Relaxed crystal structures

AgC2N3 (P3121), relaxed in r2SCAN+rVV10:
{"group": "P3_121", "cell": {"a": 3.415, "c": 23.796}, "sites": [["Ag", "3a", 0.3318, 0, "1/3"], ["C", "6c", 0.0746, 0.4916, 0.214], ["N", "3b", 0.2861, 0, "5/6"], ["N", "6c", 0.1434, 0.6331, 0.2598]]}

BeCN2 (I-4m2), relaxed in r2SCAN+rVV10:
{"group": "I-4m2", "cell": {"a": 2.956, "c": 8.576}, "sites": [["Be", "2a", 0, 0, 0], ["C", "2c", 0, 0.5, 0.25], ["N", "4f", 0, 0.5, 0.1077]]}

BeCN2 (R3m), relaxed in r2SCAN+rVV10:
{"group": "R3m", "cell": {"a": 2.972, "c": 14}, "sites": [["Be", "3a", 0, 0, 0], ["N", "3a", 0, 0, 0.1162], ["C", "3a", 0, 0, 0.1992], ["N", "3a", 0, 0, 0.2916]]}

BeCN2 (Pc), relaxed in r2SCAN+rVV10:
{"group": "Pc", "cell": {"a": 3.565, "b": 5.23, "c": 4.314, "beta": 118.59}, "sites": [["C", "2a", 0, 0.1153, 0], ["N", "2a", 0.002, 0.1049, 0.3265], ["Be", "2a", 0.0034, 0.3757, 0.5149], ["N", "2a", -0.0038, 0.3421, 0.8726]]}

LiAl(CN2)2 (C2/c), relaxed in r2SCAN+rVV10:
{"group": "C2/c", "cell": {"a": 9.889, "b": 6.339, "c": 5.349, "beta": 111.59}, "sites": [["Al", "4e", 0, 0.1202, 0.25], ["Li", "4e", 0, 0.621, 0.25], ["N", "8f", 0.1136, 0.1039, 0.6473], ["C", "8f", 0.247, 0.1294, 0.7327], ["N", "8f", 0.3768, 0.1533, 0.8107]]}

LiAl(CN2)2 (C2/m), relaxed in r2SCAN+rVV10:
{"group": "C2/m", "cell": {"a": 9.467, "b": 3.082, "c": 5.454, "beta": 104.26}, "sites": [["Al", "2a", 0, 0, 0], ["Li", "2d", 0, 0.5, 0.5], ["N", "4i", 0.6132, 0, 0.1973], ["C", "4i", 0.7476, 0, 0.226], ["N", "4i", 0.8772, 0, 0.2502]]}

LiBC2N4 (I-42d), relaxed in r2SCAN+rVV10:
{"group": "I-42d", "cell": {"a": 4.489, "c": 16.515}, "sites": [["B", "4a", 0, 0, 0], ["Li", "4b", 0, 0, 0.5], ["C", "8d", 0.1907, 0.25, 0.125], ["N", "16e", 0.2035, 0.2008, 0.0525]]}
